Relaxed structures from a DFT study of GaMe2Cl adsorbed on bare Cu(111)

They can include metastable forms and reference structures, such as a clean host or a free molecule. Learned potentials proposed many of the starting structures, and made any amorphous part.

A slab (C2ClCu64GaH6), relaxed in vdW-DF2 with the first 32 atoms held:
74
Lattice="10.6168 0 0 -5.3084 9.1944 0 0 0 28.4661" pbc="T T F"
Cu 0 1.533 5.271
Cu 2.655 1.533 5.271
Cu 5.308 1.533 5.271
Cu 7.963 1.533 5.271
Cu -1.327 3.831 5.271
Cu 1.327 3.831 5.271
Cu 3.981 3.831 5.271
Cu 6.636 3.831 5.271
Cu -2.655 6.13 5.271
Cu 0 6.13 5.271
Cu 2.655 6.13 5.271
Cu 5.308 6.13 5.271
Cu -3.981 8.428 5.271
Cu -1.327 8.428 5.271
Cu 1.327 8.428 5.271
Cu 3.981 8.428 5.271
Cu 1.327 0.766 7.439
Cu 3.981 0.766 7.439
Cu 6.636 0.766 7.439
Cu 9.289 0.766 7.439
Cu 0 3.065 7.439
Cu 2.655 3.065 7.439
Cu 5.308 3.065 7.439
Cu 7.963 3.065 7.439
Cu -1.327 5.363 7.439
Cu 1.327 5.363 7.439
Cu 3.981 5.363 7.439
Cu 6.636 5.363 7.439
Cu -2.655 7.662 7.439
Cu 0 7.662 7.439
Cu 2.655 7.662 7.439
Cu 5.308 7.662 7.439
Cu 2.625 0.013 9.571
Cu 5.306 0.007 9.59
Cu 7.942 0.009 9.582
Cu 10.584 0.009 9.573
Cu -1.347 2.337 9.608
Cu 1.3 2.304 9.568
Cu 3.956 2.312 9.582
Cu 6.618 2.308 9.582
Cu -2.664 4.614 9.622
Cu -0.034 4.617 9.613
Cu 2.634 4.626 9.586
Cu 5.288 4.612 9.579
Cu -1.347 6.896 9.611
Cu 1.289 6.898 9.578
Cu 3.955 6.915 9.58
Cu 6.629 6.901 9.607
Cu -0.014 1.53 11.74
Cu 2.632 1.547 11.745
Cu 5.286 1.547 11.726
Cu 7.931 1.528 11.727
Cu 1.346 3.798 11.681
Cu 3.96 3.847 11.733
Cu 6.577 3.823 11.713
Cu 5.261 6.144 11.735
Cu -4.018 8.46 11.738
Cu -1.369 8.495 11.684
Cu -1.352 3.771 11.795
Cu -2.736 6.18 11.775
Cu 0.039 6.19 11.757
Cu 2.634 6.168 11.774
Cu 1.332 8.435 11.771
Cu 3.973 8.448 11.752
Cl -1.296 5.384 13.821
Ga 1.345 6.909 14.089
H 2.015 4.437 14.664
H -0.44 8.739 14.677
H 6.501 0.133 15.057
C 2.254 5.405 15.104
H 3.336 5.551 15.082
C 0.525 8.466 15.101
H 1.897 5.442 16.135
H 0.398 8.151 16.139

The free adsorbate (C2ClGaH6), relaxed in rev-vdW-DF2:
10
C2ClGaH6
Ga -0.205 0.425 -0.019
C 0.267 -0.277 -1.782
H -0.638 -0.341 -2.402
H 0.96 0.418 -2.275
H 0.733 -1.267 -1.713
C -0.017 -0.255 1.805
H 0.414 -1.263 1.821
H -1.003 -0.27 2.29
H 0.626 0.425 2.38
Cl -1.137 2.405 -0.105

The free adsorbate (C2ClGaH6), relaxed in vdW-DF2:
10
C2ClGaH6
Ga -0.209 0.432 -0.02
C 0.267 -0.287 -1.818
H -0.627 -0.311 -2.441
H 0.992 0.38 -2.284
H 0.69 -1.288 -1.74
C -0.012 -0.259 1.841
H 0.458 -1.241 1.845
H -0.996 -0.32 2.305
H 0.595 0.441 2.416
Cl -1.159 2.452 -0.106
